Relaxed point defects in GaAl3O6 (P-1)

Each is one defect in a periodic cell, named by the atoms that it adds and removes. Nearby atoms may have rearranged, and its site needn't be the most stable one. Unless it was free, the lattice is the bulk crystal's, which may come from another functional.

One Ga vacancy (Al36Ga11O72, charge -1, atomic moments summing to 1.7 μB), loosely relaxed in r2SCAN:
119
Lattice="-4.2164 7.3275 5.7724 -11.3399 -0.0012 -0.0014 2.9053 -2.9344 11.5453" pbc="T T T"
Al -1.345 -0.033 1.815
Al -7.068 0.05 1.856
O -5.803 1.468 1.935
O -11.562 1.466 2.004
O -2.668 1.483 2.033
O -8.23 1.481 2.09
O -1.528 0.001 3.728
O -7.208 -0.065 3.776
O -12.821 2.931 3.769
O -7.155 3.002 3.816
O -9.707 -0.026 3.877
O -4.017 -0.004 3.868
Al -8.581 1.465 3.864
Al -2.873 1.474 3.938
O -4.038 2.943 3.946
Al -8.535 4.39 3.941
Al -2.867 4.415 3.944
O -9.73 2.948 3.955
Ga -5.633 -0.007 4.728
Ga 0.045 -0.008 4.745
Al -11.294 2.933 4.734
Al -5.626 2.944 4.723
Ga -11.313 5.855 4.733
Ga -5.627 5.861 4.719
O -5.671 1.522 5.747
O -8.422 -1.429 5.8
O -2.736 -1.422 5.783
O -8.418 1.41 5.765
O -2.732 1.424 5.791
O -11.366 1.516 5.762
O -11.362 4.34 5.768
O -5.667 4.356 5.764
O -8.42 4.461 5.8
O -2.746 4.493 5.799
O -8.397 7.271 5.79
Al -8.468 0.001 6.81
Al -2.793 -0.002 6.815
Ga -8.466 2.925 6.8
Ga -2.789 2.968 6.806
Al -8.485 5.867 6.838
Al -14.128 5.973 6.818
Al -5.543 -1.469 7.602
Al 0.108 -1.469 7.621
O -10.051 0 7.601
O -4.366 -0.001 7.6
Al -11.227 1.467 7.61
Al -5.551 1.463 7.594
Al -11.235 4.419 7.619
Al -5.548 4.398 7.612
O -10.057 5.879 7.621
O -4.375 5.867 7.615
O -6.92 -0.008 7.738
O -10.068 2.937 7.689
O -4.389 2.934 7.687
O -1.267 -0.023 7.773
O -6.883 2.947 7.799
O -1.214 2.944 7.812
O -12.606 5.842 7.778
O -6.935 5.842 7.772
O -5.718 -1.456 9.512
O -0.095 1.444 9.513
O -5.756 1.458 9.484
O -8.307 -1.471 9.59
O -0.05 -1.452 9.558
O -8.26 1.454 9.587
O -2.584 1.462 9.634
O -11.387 4.394 9.559
O -5.712 4.413 9.552
O -2.634 -1.468 9.74
Al -7.092 -0.035 9.685
Al -1.436 -0.014 9.709
Al -7.085 2.91 9.714
Al -1.423 2.93 9.717
O -8.267 4.382 9.709
O -2.603 4.388 9.714
Al -7.089 5.848 9.706
Al -12.754 5.854 9.712
Al -4.238 -1.47 10.529
Al 1.52 -1.473 10.473
Ga -9.845 1.453 10.489
Ga -4.194 1.462 10.501
Al -9.848 4.389 10.49
Al -4.177 4.393 10.498
O -4.265 -2.898 11.534
O 1.45 -2.874 11.525
O -9.88 -0.072 11.522
O -7.008 0.034 11.478
O -4.269 -0.042 11.535
O -9.904 2.969 11.518
O -4.243 2.983 11.53
O -9.883 5.797 11.528
O -4.239 5.8 11.54
O -1.284 0.059 11.555
O -6.959 2.829 11.568
O -1.292 2.873 11.57
Ga -1.338 -1.463 12.578
Al -7.002 1.353 12.594
Al -1.361 1.46 12.606
Ga -12.685 4.389 12.61
Ga -7.004 4.361 12.569
Al -9.788 0.03 13.362
Al -4.155 -0.045 13.41
O -2.935 1.447 13.383
O -8.594 1.451 13.369
Al -9.761 2.924 13.37
Al -4.117 2.905 13.385
O -8.602 4.387 13.448
O 0.19 1.443 13.534
O -5.48 1.453 13.549
O -2.959 4.383 13.462
O -11.087 4.396 13.567
O -5.441 4.409 13.587
O -9.968 2.889 15.258
O -4.311 2.925 15.291
O -6.8 2.926 15.415
O -1.142 2.928 15.353
Al -11.312 4.416 15.48
Al -5.656 4.397 15.489
O -11.22 4.345 17.253

One Ga vacancy (Al36Ga11O72, charge +1, atomic moments summing to 3.4 μB), loosely relaxed in r2SCAN:
119
Lattice="-4.2164 7.3275 5.7724 -11.3399 -0.0012 -0.0014 2.9053 -2.9344 11.5453" pbc="T T T"
Al -7.024 -0.05 1.834
Al -1.363 -0.034 1.831
O -5.889 1.463 1.879
O -11.538 1.466 1.96
O -2.687 1.485 2.024
O -8.221 1.478 2.114
O -7.217 -0.018 3.737
O -1.529 0.012 3.723
O -4.03 -0.003 3.84
O -12.822 2.925 3.764
O -7.164 2.961 3.784
O -9.71 -0.007 3.865
Al -2.878 1.471 3.932
O -9.729 2.934 3.946
O -4.049 2.945 3.932
Al -8.542 4.392 3.949
Al -2.872 4.41 3.942
Al -8.598 1.465 3.973
Ga -5.63 -0.001 4.722
Ga 0.033 -0.01 4.748
Al -11.302 2.924 4.736
Al -5.625 2.936 4.725
Ga -11.317 5.837 4.713
Ga -5.634 5.86 4.728
O -5.683 1.518 5.747
O -8.423 -1.411 5.782
O -2.74 -1.415 5.775
O -8.419 1.412 5.798
O -2.737 1.417 5.781
O -11.356 1.512 5.769
O -11.357 4.336 5.765
O -5.678 4.347 5.76
O -8.415 4.444 5.796
O -2.738 4.48 5.798
O -8.411 7.268 5.797
Al -8.475 -0.006 6.824
Al -2.792 -0.001 6.814
Ga -8.464 2.93 6.831
Ga -2.789 2.945 6.807
Al -8.465 5.852 6.829
Al -14.129 5.903 6.852
Al -5.541 -1.465 7.576
Al 0.108 -1.463 7.626
O -10.045 -0.007 7.626
O -4.368 -0.004 7.599
Al -11.226 1.455 7.618
Al -5.548 1.462 7.592
Al -11.23 4.382 7.617
Al -5.547 4.39 7.614
O -10.049 5.856 7.6
O -4.373 5.868 7.602
O -6.923 -0.016 7.738
O -10.064 2.923 7.709
O -4.389 2.929 7.686
O -1.27 -0.028 7.779
O -6.878 2.94 7.809
O -1.214 2.936 7.811
O -6.924 5.849 7.764
O -12.595 5.85 7.771
O -5.728 -1.458 9.51
O -5.761 1.443 9.493
O -0.099 1.438 9.522
O -11.393 4.411 9.546
O -0.054 -1.456 9.573
Al -7.075 -0.028 9.643
O -8.24 1.434 9.633
O -2.588 1.455 9.637
O -5.713 4.412 9.551
O -8.273 -1.47 9.651
Al -1.434 -0.012 9.711
Al -7.082 2.917 9.718
Al -1.428 2.931 9.711
O -8.267 4.38 9.698
O -2.609 4.395 9.699
Al -7.094 5.846 9.702
Al -12.766 5.853 9.709
O -2.639 -1.471 9.768
Al -4.244 -1.467 10.51
Al 1.514 -1.469 10.477
Ga -9.851 1.453 10.491
Ga -4.193 1.481 10.489
Al -9.85 4.387 10.477
Al -4.18 4.4 10.496
O -4.383 -2.905 11.53
O 1.497 -2.871 11.534
O -9.836 -0.071 11.535
O -6.928 0.014 11.512
O -4.37 -0.036 11.539
O -9.903 2.973 11.512
O -4.238 2.988 11.534
O -9.893 5.802 11.508
O -4.232 5.802 11.544
O -1.3 0.056 11.566
O -6.95 2.84 11.574
O -1.292 2.88 11.557
Ga -1.351 -1.465 12.582
Al -7.005 1.414 12.625
Al -1.345 1.473 12.594
Ga -12.693 4.4 12.578
Ga -7.003 4.382 12.569
Al -9.803 0.03 13.381
Al -4.112 0.046 13.393
O -8.592 1.453 13.369
O -2.924 1.471 13.375
Al -9.762 2.93 13.355
Al -4.107 2.942 13.385
O -8.605 4.394 13.445
O 0.191 1.447 13.535
O -11.094 4.402 13.543
O -2.943 4.399 13.478
O -5.474 1.446 13.552
O -5.439 4.414 13.592
O -9.978 2.907 15.256
O -4.313 2.918 15.293
O -6.802 2.928 15.414
O -1.122 2.952 15.404
Al -11.296 4.416 15.418
Al -5.652 4.399 15.491
O -11.13 4.367 17.281

One Ga vacancy (Al36Ga11O72, charge -2, atomic moments summing to 0.8 μB), loosely relaxed in r2SCAN:
119
Lattice="-4.2164 7.3275 5.7724 -11.3399 -0.0012 -0.0014 2.9053 -2.9344 11.5453" pbc="T T T"
Al -1.296 0.005 1.819
Al -7.065 0.052 1.858
O -11.56 1.472 2.005
O -5.794 1.467 1.956
O -2.67 1.482 2.039
O -8.222 1.478 2.096
O -1.548 -0.013 3.746
O -7.206 -0.075 3.78
O -12.841 2.944 3.789
O -7.155 3.01 3.818
O -9.701 -0.032 3.89
O -4.022 -0.004 3.875
Al -8.586 1.464 3.859
Al -2.874 1.477 3.934
O -4.047 2.943 3.946
Al -8.537 4.391 3.938
Al -2.863 4.41 3.935
O -9.726 2.949 3.963
Ga -5.635 -0.005 4.732
Ga 0.036 -0.008 4.729
Al -11.302 2.935 4.719
Al -5.628 2.948 4.723
Ga -11.315 5.859 4.737
Ga -5.618 5.865 4.712
O -8.42 -1.434 5.808
O -2.742 -1.43 5.788
O -8.418 1.407 5.767
O -2.736 1.427 5.793
O -11.37 1.517 5.752
O -5.677 1.527 5.75
O -11.364 4.339 5.765
O -5.665 4.36 5.763
O -8.419 4.464 5.8
O -2.756 4.504 5.793
O -8.402 7.274 5.791
Al -8.468 -0.001 6.816
Al -2.796 -0.004 6.811
Ga -8.468 2.926 6.798
Ga -2.793 2.983 6.799
Al -8.479 5.87 6.839
Al -14.131 6.001 6.808
Al -5.547 -1.47 7.612
Al 0.104 -1.469 7.619
O -10.057 0.001 7.594
O -4.368 0.003 7.593
Al -11.232 1.468 7.603
Al -5.553 1.465 7.598
Al -11.24 4.421 7.614
Al -5.548 4.415 7.612
O -10.052 5.871 7.628
O -4.367 5.868 7.633
O -6.92 -0.007 7.741
O -10.075 2.938 7.679
O -4.393 2.939 7.684
O -1.271 -0.021 7.769
O -1.219 2.943 7.809
O -6.881 2.955 7.791
O -12.603 5.838 7.78
O -6.938 5.838 7.776
O -5.708 -1.45 9.504
O -0.098 1.447 9.509
O -8.276 1.471 9.544
O -5.755 1.467 9.483
O -8.317 -1.472 9.581
O -0.052 -1.451 9.557
O -2.586 1.465 9.634
O -11.388 4.39 9.562
O -5.713 4.407 9.557
O -2.636 -1.468 9.734
Al -7.104 -0.03 9.713
Al -1.44 -0.014 9.711
Al -7.091 2.908 9.708
Al -1.423 2.926 9.72
O -8.268 4.386 9.711
O -2.6 4.384 9.724
Al -12.753 5.851 9.716
Al -7.083 5.853 9.703
Al -4.244 -1.471 10.538
Al 1.521 -1.471 10.488
Ga -9.837 1.452 10.484
Ga -4.198 1.454 10.507
Al -9.848 4.389 10.494
Al -4.177 4.393 10.5
O -4.217 -2.898 11.541
O 1.432 -2.88 11.521
O -9.902 -0.062 11.514
O -6.984 0.039 11.462
O -4.219 -0.045 11.54
O -9.902 2.969 11.517
O -4.247 2.98 11.531
O -9.884 5.797 11.532
O -4.243 5.802 11.536
O -1.29 0.057 11.555
O -6.966 2.82 11.56
O -1.293 2.87 11.576
Ga -1.334 -1.462 12.583
Al -7.007 1.316 12.572
Al -1.354 1.454 12.614
Ga -7.01 4.345 12.568
Ga -12.684 4.385 12.623
Al -9.745 0.002 13.362
Al -4.154 -0.049 13.408
O -2.934 1.449 13.386
O -8.583 1.454 13.381
Al -9.759 2.909 13.373
Al -4.123 2.898 13.385
O -8.607 4.382 13.444
O 0.197 1.44 13.528
O -5.482 1.454 13.546
O -2.969 4.382 13.454
O -11.085 4.394 13.569
O -5.445 4.41 13.585
O -9.966 2.888 15.261
O -4.314 2.926 15.29
O -1.152 2.912 15.313
O -6.799 2.926 15.418
Al -11.32 4.412 15.498
Al -5.66 4.398 15.491
O -11.195 4.341 17.241

One Ga vacancy (Al36Ga11O72, atomic moments summing to 2.5 μB), loosely relaxed in r2SCAN:
119
Lattice="-4.2164 7.3275 5.7724 -11.3399 -0.0012 -0.0014 2.9053 -2.9344 11.5453" pbc="T T T"
Al -1.365 -0.032 1.83
Al -7.067 0.035 1.851
O -5.828 1.469 1.905
O -11.548 1.466 1.983
O -2.68 1.486 2.033
O -8.255 1.477 2.064
O -1.527 0.009 3.728
O -7.215 -0.047 3.763
O -12.818 2.928 3.768
O -7.16 2.986 3.802
O -9.714 -0.025 3.868
O -4.02 -0.004 3.862
Al -8.589 1.463 3.867
Al -2.875 1.473 3.941
O -9.733 2.947 3.947
O -4.039 2.95 3.947
Al -8.535 4.387 3.945
Al -2.866 4.413 3.953
Ga -5.636 -0.004 4.719
Al -11.293 2.928 4.738
Al -5.629 2.939 4.719
Ga -11.307 5.844 4.727
Ga -5.641 5.859 4.731
Ga 0.043 -0.009 4.75
O -5.674 1.52 5.746
O -8.422 -1.425 5.791
O -2.735 -1.42 5.783
O -8.422 1.413 5.758
O -2.732 1.422 5.791
O -11.361 1.514 5.769
O -11.359 4.337 5.768
O -5.674 4.349 5.764
O -8.419 4.46 5.799
O -2.739 4.494 5.807
O -8.398 7.27 5.789
Al -8.47 0.003 6.798
Al -2.79 -0.001 6.817
Ga -8.464 2.924 6.798
Ga -2.786 2.958 6.811
Al -8.484 5.865 6.837
Al -14.128 5.935 6.857
Al -5.537 -1.467 7.582
Al 0.113 -1.468 7.623
O -10.041 -0.002 7.612
O -4.365 -0.003 7.603
Al -11.221 1.463 7.613
Al -5.547 1.464 7.588
Al -11.228 4.409 7.619
Al -5.552 4.392 7.613
O -10.062 5.884 7.61
O -4.383 5.869 7.607
O -6.921 -0.01 7.73
O -10.058 2.932 7.699
O -4.389 2.934 7.689
O -1.263 -0.026 7.775
O -12.549 2.942 7.811
O -6.886 2.937 7.807
O -12.599 5.847 7.776
O -6.933 5.848 7.771
O -5.725 -1.455 9.516
O -11.432 1.44 9.514
O -5.758 1.446 9.487
O -8.286 -1.468 9.619
O -0.046 -1.454 9.562
Al -7.077 -0.033 9.641
O -8.241 1.432 9.641
O -2.581 1.459 9.633
O -11.388 4.4 9.553
O -5.713 4.411 9.552
O -2.631 -1.469 9.749
Al -1.431 -0.013 9.707
Al -7.08 2.913 9.719
Al -1.423 2.931 9.714
O -8.265 4.377 9.708
O -2.604 4.39 9.706
Al -7.094 5.846 9.708
Al -12.757 5.856 9.71
Al -4.231 -1.467 10.519
Al 1.519 -1.471 10.474
Ga -9.855 1.453 10.497
Ga -4.188 1.472 10.492
Al -9.848 4.389 10.483
Al -4.176 4.397 10.496
O -4.327 -2.901 11.524
O 1.477 -2.869 11.534
O -9.85 -0.074 11.534
O -6.998 0.022 11.494
O -4.334 -0.036 11.527
O -9.903 2.972 11.517
O -4.239 2.985 11.53
O -9.884 5.799 11.516
O -4.234 5.799 11.544
O -1.283 0.057 11.554
O -6.952 2.827 11.575
O -1.291 2.87 11.564
Ga -1.343 -1.464 12.579
Al -7.003 1.389 12.629
Al -1.36 1.459 12.601
Ga -12.688 4.392 12.589
Ga -7 4.37 12.571
Al -9.805 0.028 13.379
Al -4.156 -0.033 13.405
O -8.6 1.449 13.366
O -2.937 1.445 13.377
Al -9.762 2.928 13.364
Al -4.109 2.914 13.383
O -8.602 4.389 13.449
O 0.184 1.448 13.542
O -2.947 4.384 13.472
O -5.477 1.45 13.55
O -11.088 4.399 13.551
O -5.435 4.409 13.588
O -9.972 2.901 15.26
O -4.31 2.92 15.29
O -6.798 2.926 15.409
O -1.122 2.954 15.413
Al -11.294 4.423 15.435
Al -5.651 4.396 15.488
O -11.213 4.358 17.269

One Al vacancy (Al35Ga12O72, charge -3), loosely relaxed in r2SCAN:
119
Lattice="-4.2164 7.3275 5.7724 -11.3399 -0.0012 -0.0014 2.9053 -2.9344 11.5453" pbc="T T T"
O -9.894 -0.026 0.122
Ga -9.867 1.467 1.293
Al -1.373 -0.006 1.847
Al -7.011 0.012 1.873
O -11.579 1.47 1.943
O -8.178 1.466 1.872
O -5.779 1.463 1.963
O -2.694 1.487 2.049
O -9.886 -0.314 3.44
O -9.927 3.21 3.588
O -7.12 -0.26 3.682
O -1.576 -0.016 3.747
O -7.059 3.186 3.709
O -12.881 2.956 3.791
O -4.044 0.006 3.928
Al -8.537 4.321 3.861
Al -2.893 1.473 3.964
O -4.06 2.943 3.992
Al -2.885 4.402 3.991
Ga 0.129 0.006 4.6
Al -11.262 2.935 4.626
Ga -5.701 0.005 4.74
Al -5.677 2.935 4.718
Ga -11.258 5.824 4.718
Ga -5.657 5.842 4.758
O -11.293 1.506 5.666
O -11.344 4.301 5.731
O -8.436 4.43 5.729
O -8.446 -1.411 5.758
O -2.756 -1.423 5.811
O -8.406 1.379 5.835
O -2.732 1.425 5.815
O -5.685 1.526 5.777
O -5.715 4.329 5.792
O -8.394 7.274 5.766
O -2.777 4.497 5.851
Ga -8.461 2.887 6.744
Al -8.46 0.004 6.815
Al -2.8 0.001 6.827
Ga -2.804 2.957 6.831
Al -8.473 5.834 6.769
Al -14.156 5.907 6.969
Al 0.118 -1.453 7.575
O -10.04 -0.019 7.624
O -4.371 0.001 7.639
Al -11.194 1.462 7.551
Al -5.579 1.455 7.626
Al -11.207 4.393 7.58
Al -5.596 4.383 7.626
O -10.014 5.827 7.559
O -4.474 5.83 7.581
Al -5.571 -1.457 7.651
O -1.25 -0.012 7.748
O -10.054 2.927 7.675
O -4.408 2.919 7.722
O -12.533 5.754 7.708
O -6.927 -0.042 7.809
O -6.898 2.949 7.838
O -1.194 2.9 7.774
O -6.986 5.843 7.778
O -0.039 -1.443 9.544
O -11.414 1.437 9.497
O -5.766 1.441 9.545
O -11.37 4.335 9.538
O -5.717 -1.461 9.602
O -2.56 1.463 9.616
O -5.73 4.416 9.568
Al -12.741 5.898 9.643
O -8.275 -1.472 9.744
O -2.596 -1.457 9.692
Al -1.404 -0.005 9.685
O -8.243 1.45 9.681
Al -7.101 2.928 9.747
Al -1.384 2.931 9.682
O -2.582 4.347 9.663
Al -7.109 5.871 9.724
Al -7.086 -0.021 9.796
O -8.277 4.394 9.755
Al -4.164 -1.477 10.532
Al 1.485 -1.466 10.512
Ga -9.856 1.475 10.528
Ga -4.159 1.476 10.515
Al -9.87 4.419 10.503
Al -4.152 4.431 10.458
O -4.168 -2.917 11.514
O 1.398 -2.877 11.543
O -9.933 -0.055 11.542
O -4.163 -0.04 11.522
O -1.272 0.051 11.539
O -1.263 2.879 11.542
O -9.934 3.006 11.543
O -4.224 3.022 11.497
O -4.208 5.844 11.493
O -6.979 2.85 11.603
O -9.909 5.805 11.577
O -6.991 0.022 11.654
Ga -1.339 -1.471 12.571
Al -1.34 1.465 12.572
Ga -12.674 4.404 12.566
Ga -7.026 4.381 12.608
Al -7.033 1.433 12.696
O -8.676 1.501 13.341
O -2.9 1.499 13.32
Al -9.802 0.012 13.403
Al -4.105 -0.03 13.434
Al -9.812 2.945 13.402
Al -4.093 2.925 13.359
O -2.938 4.41 13.432
O -5.423 1.528 13.473
O -8.63 4.402 13.49
O -5.419 4.447 13.55
O 0.154 1.461 13.561
O -11.12 4.408 13.616
O -9.988 2.918 15.319
O -6.773 2.97 15.345
O -4.288 2.987 15.264
O -1.131 2.94 15.458
Al -5.614 4.401 15.459
Al -11.309 4.397 15.586

One Al vacancy (Al35Ga12O72, charge -1, atomic moments summing to 1.7 μB), loosely relaxed in r2SCAN:
119
Lattice="-4.2164 7.3275 5.7724 -11.3399 -0.0012 -0.0014 2.9053 -2.9344 11.5453" pbc="T T T"
Al -1.345 0.012 1.841
Al -7.046 0.035 1.873
O -11.523 1.467 1.929
O -8.258 1.467 1.878
O -5.816 1.463 1.973
O -2.675 1.48 2.039
O -9.858 -0.243 3.655
O -7.163 -0.248 3.692
O -1.572 -0.011 3.744
O -7.085 3.181 3.728
O -12.874 2.941 3.782
O -9.876 3.169 3.756
O -4.053 0 3.887
Al -2.912 1.47 3.944
Al -8.484 4.384 3.904
Al -2.889 4.389 3.938
O -4.074 2.931 3.956
Ga -5.697 -0.004 4.717
Ga -0.008 -0.006 4.742
Al -11.341 2.945 4.711
Al -5.674 2.951 4.721
Ga -11.275 5.851 4.727
Ga -5.641 5.854 4.729
O -11.309 1.516 5.724
O -8.436 -1.412 5.778
O -2.75 -1.412 5.794
O -8.408 1.412 5.819
O -2.732 1.411 5.794
O -5.738 1.521 5.76
O -11.381 4.335 5.76
O -8.415 4.448 5.77
O -5.659 4.359 5.795
O -2.77 4.447 5.79
O -14.103 7.277 5.799
O -8.394 7.285 5.785
Al -8.466 -0.004 6.827
Al -2.804 -0.001 6.83
Ga -8.463 2.927 6.799
Ga -2.8 2.932 6.823
Al -14.126 5.861 6.819
Al -8.47 5.86 6.805
Al -5.559 -1.463 7.624
Al 0.114 -1.467 7.614
O -10.048 -0.011 7.615
O -4.377 0.006 7.617
Al -11.211 1.463 7.604
Al -5.571 1.46 7.614
Al -11.221 4.406 7.599
Al -5.563 4.399 7.633
O -10.04 5.848 7.572
O -10.068 2.933 7.687
O -4.401 2.924 7.701
O -12.598 5.777 7.738
O -4.356 5.872 7.654
O -6.929 -0.032 7.778
O -1.255 -0.012 7.754
O -1.207 2.914 7.791
O -6.885 2.956 7.821
O -6.934 5.854 7.769
O -11.424 1.437 9.511
O -5.765 1.449 9.52
O -5.716 -1.456 9.567
O -0.041 -1.443 9.554
O -8.25 1.46 9.628
O -2.57 1.461 9.62
O -11.377 4.346 9.554
O -5.715 4.422 9.558
O -8.278 -1.47 9.701
O -2.603 -1.462 9.7
Al -7.087 -0.013 9.728
Al -1.417 -0.009 9.704
Al -7.095 2.932 9.717
Al -1.402 2.918 9.703
O -8.276 4.396 9.71
O -2.585 4.371 9.7
Al -12.682 5.822 9.687
Al -7.112 5.866 9.712
Al -4.176 -1.469 10.523
Al 1.492 -1.47 10.504
Ga -9.849 1.46 10.507
Ga -4.17 1.464 10.507
Al -9.849 4.398 10.504
Al -4.163 4.405 10.481
O -4.201 -2.901 11.521
O 1.444 -2.885 11.54
O -9.897 -0.058 11.538
O -4.194 -0.042 11.525
O -9.893 2.978 11.541
O -4.235 2.998 11.512
O -4.233 5.808 11.533
O -6.988 0.048 11.572
O -1.279 0.047 11.553
O -6.972 2.879 11.564
O -1.268 2.875 11.555
O -9.895 5.8 11.551
Ga -1.356 -1.465 12.592
Al -7.007 1.46 12.603
Al -1.344 1.459 12.586
Ga -12.678 4.395 12.581
Ga -7.011 4.397 12.598
Ga -6.968 -1.466 12.657
O -2.916 1.479 13.34
Al -9.779 -0.007 13.391
Al -4.137 -0.039 13.435
O -8.594 1.464 13.398
Al -9.776 2.931 13.396
Al -4.099 2.919 13.367
O 0.189 1.445 13.542
O -5.465 1.508 13.5
O -8.612 4.397 13.478
O -2.94 4.4 13.451
O -11.102 4.403 13.587
O -5.425 4.434 13.569
O -9.979 2.906 15.295
O -4.296 2.98 15.275
O -6.777 2.947 15.385
O -1.13 2.928 15.402
Al -11.309 4.394 15.503
Al -5.628 4.402 15.479

One Al vacancy (Al35Ga12O72, charge +1), loosely relaxed in r2SCAN:
119
Lattice="-4.2164 7.3275 5.7724 -11.3399 -0.0012 -0.0014 2.9053 -2.9344 11.5453" pbc="T T T"
Al -7.009 -0.033 1.73
Al -1.352 -0.007 1.845
O -5.864 1.422 1.942
O -11.552 1.443 1.967
O -8.301 1.368 2.03
O -2.702 1.477 2.03
O -1.667 -0.019 3.733
O -9.843 3.121 3.712
O -7.023 3.221 3.71
O -7.307 -0.09 3.764
O -8.327 1.019 3.814
O -12.871 2.917 3.79
O -4.11 0.005 3.858
Al -2.94 1.486 3.896
Al -8.533 4.332 3.87
Al -2.874 4.394 3.941
O -4.058 2.931 3.981
Al -11.254 2.89 4.639
Al -5.65 3 4.733
Ga -11.274 5.789 4.668
Ga -5.665 5.86 4.718
Ga -5.638 0.058 4.813
Ga -0.809 -0.004 5.326
O -8.472 -1.449 5.707
O -11.36 4.3 5.745
O -8.436 4.44 5.747
O -2.689 -1.338 5.797
O -8.437 1.315 5.78
O -2.682 1.333 5.809
O -11.291 1.512 5.76
O -5.728 1.574 5.776
O -5.663 4.381 5.81
O -2.738 4.446 5.805
O -14.087 7.29 5.825
O -8.449 7.266 5.769
Ga -8.422 2.885 6.697
Al -8.498 -0.067 6.811
Ga -2.779 2.921 6.809
Al -8.482 5.841 6.786
Al -14.166 5.86 6.825
Al -2.903 -0.007 6.964
Al -5.63 -1.475 7.628
Al 0.158 -1.518 7.637
O -10.036 -0.049 7.649
O -4.477 0.001 7.628
Al -11.133 1.46 7.621
Al -5.615 1.487 7.639
Al -11.165 4.324 7.556
Al -5.555 4.401 7.631
O -10.068 5.844 7.609
O -1.239 -0.029 7.668
O -9.995 2.902 7.674
O -4.383 2.912 7.696
O -4.369 5.876 7.68
O -6.977 -0.049 7.773
O -12.522 2.918 7.797
O -6.898 2.938 7.812
O -6.968 5.842 7.765
O -12.662 5.887 7.835
O -0.055 -1.455 9.548
O -5.782 1.435 9.533
O -0.091 1.41 9.499
O -11.33 4.362 9.511
O -5.743 -1.468 9.557
O -2.619 -1.468 9.64
O -2.608 1.386 9.575
O -5.734 4.424 9.552
O -8.29 -1.481 9.729
Al -1.404 -0.05 9.713
Al -7.115 -0.022 9.742
O -8.259 1.452 9.661
Al -1.442 2.823 9.674
Al -7.102 2.914 9.732
O -2.587 4.339 9.658
O -8.272 4.398 9.742
Al -12.636 5.607 9.687
Al -7.162 5.856 9.658
Al -4.173 4.409 10.446
Al -4.188 -1.493 10.47
Al 1.477 -1.481 10.518
Ga -9.854 1.442 10.535
Ga -4.194 1.427 10.537
Al -9.834 4.383 10.514
O 1.416 -2.892 11.549
O -1.301 0.022 11.543
O -1.271 2.85 11.502
O -9.937 2.979 11.531
O -4.213 2.997 11.482
O -9.964 5.822 11.514
O -4.156 5.805 11.516
O -9.921 -0.075 11.552
O -4.226 -0.11 11.555
O -6.97 0.037 11.609
O -6.968 2.874 11.579
Ga -1.367 -1.489 12.581
Al -1.32 1.447 12.562
Ga -12.683 4.35 12.553
Ga -7.002 4.4 12.585
Ga -7.05 -1.458 12.662
Al -7.019 1.459 12.651
O -2.886 1.494 13.301
Al -4.097 2.909 13.349
Al -9.786 0.002 13.404
Al -4.057 0.034 13.445
O -8.635 1.48 13.355
Al -9.784 2.928 13.378
O -8.634 4.43 13.412
O -2.918 4.374 13.448
O 0.175 1.44 13.545
O -5.426 1.489 13.468
O -5.41 4.433 13.54
O -11.129 4.404 13.571
O -9.986 2.912 15.275
O -6.79 2.947 15.323
O -4.31 2.979 15.257
O -1.129 2.923 15.434
Al -11.325 4.389 15.512
Al -5.637 4.374 15.454
O -8.45 4.396 17.245
